Relaxed surfaces of HfTa2C2 (Immm)

Miller indices refer to the conventional cell with roughly a = 3.2 Å, b = 4.4 Å, c = 9.9 Å. A slab's termination, or an adsorbate's site, needn't be the most stable one. Unless it was free, the lattice is the bulk crystal's, which may come from another functional.

A (103) slab with Hf2 beyond the crystal's formula (C20Hf12Ta20), relaxed in r2SCAN:
52
Lattice="4.3367 0 0 0 13.761 0 0 0 26.6961" pbc="T T F"
C 0 0.077 7.555
C 2.168 2.32 7.58
Hf 2.168 4.42 7.738
Hf 0 11.735 7.68
Ta 2.168 0.215 7.828
Ta 0 2.21 7.817
C 0 6.961 9.756
C 0 11.506 9.837
Ta 0 0.039 9.863
C 2.168 4.673 9.904
Ta 0 4.809 9.947
C 2.168 0.093 9.978
Hf 2.168 2.366 10.024
Ta 2.168 6.841 9.985
Hf 0 9.188 9.968
Ta 2.168 11.692 9.982
Ta 0 11.486 12.027
Ta 2.168 4.63 12.056
Hf 2.168 0.131 12.237
C 0 4.707 12.204
Hf 0 6.983 12.219
C 0 9.293 12.164
C 2.168 11.593 12.174
C 2.168 2.429 12.266
Ta 2.168 9.398 12.251
Ta 0 2.542 12.38
Ta 0 9.241 14.316
Ta 2.168 2.384 14.445
C 2.168 9.353 14.43
C 2.168 0.189 14.522
C 0 2.49 14.532
Hf 0 4.799 14.477
C 0 7.075 14.492
Hf 2.168 11.651 14.459
Ta 2.168 7.153 14.64
Ta 0 0.296 14.669
Ta 2.168 0.091 16.714
Hf 0 2.594 16.728
Ta 2.168 4.941 16.711
Ta 0 6.973 16.75
Hf 2.168 9.416 16.672
C 2.168 11.69 16.718
C 2.168 7.11 16.793
Ta 0 11.743 16.833
C 0 0.276 16.859
C 0 4.822 16.94
Ta 0 9.572 18.879
Ta 2.168 11.568 18.868
Hf 0 0.047 19.017
Hf 2.168 7.362 18.958
C 2.168 9.463 19.116
C 0 11.705 19.141

A (103) slab with HfTa2 beyond the crystal's formula (C18Hf10Ta20), relaxed in r2SCAN:
48
Lattice="7.2141 0 0 2.607 8.2723 0 0 0 24.4031" pbc="T T F"
C 0.017 0.008 7.487
C 1.313 4.117 7.481
C 4.142 5.51 7.521
Hf 5.092 0.719 7.696
Ta 3.372 3.536 7.742
Hf 6.341 4.785 7.718
Ta 0.757 2.035 7.8
Ta 2.107 6.157 7.762
Ta 4.653 7.567 7.757
Ta 0.017 0.004 9.797
Ta 1.317 4.122 9.798
C 5.11 0.661 9.916
Hf 2.917 1.363 9.948
C 6.41 4.801 9.92
C 2.012 6.183 9.926
C 0.727 2.046 9.956
Ta 5.854 2.698 9.991
Hf 4.195 5.493 9.958
Ta 7.153 6.844 9.98
Ta 5.057 0.68 12.073
Ta 6.355 4.817 12.075
C 2.969 1.336 12.208
Hf 0.78 2.028 12.202
C 5.806 2.719 12.195
C 4.272 5.475 12.222
Hf 2.084 6.164 12.202
C 7.11 6.852 12.181
Ta 3.718 3.375 12.33
Ta 5.027 7.511 12.328
Ta 2.921 1.357 14.412
C 0.834 2.009 14.447
Ta 4.229 5.484 14.423
Hf 7.187 6.834 14.445
Hf 5.858 2.692 14.455
C 3.665 3.394 14.487
C 2.156 6.144 14.477
C 4.972 7.526 14.483
Ta 1.544 4.051 14.606
Ta 2.851 8.206 14.605
Ta 0.804 2.02 16.603
Ta 6.729 4.761 16.646
Ta 2.061 6.171 16.641
Ta 5.403 0.519 16.661
Hf 3.683 3.336 16.707
Hf 5.041 7.542 16.685
C 1.544 4.047 16.916
C 7.24 6.818 16.882
C 2.855 8.21 16.922
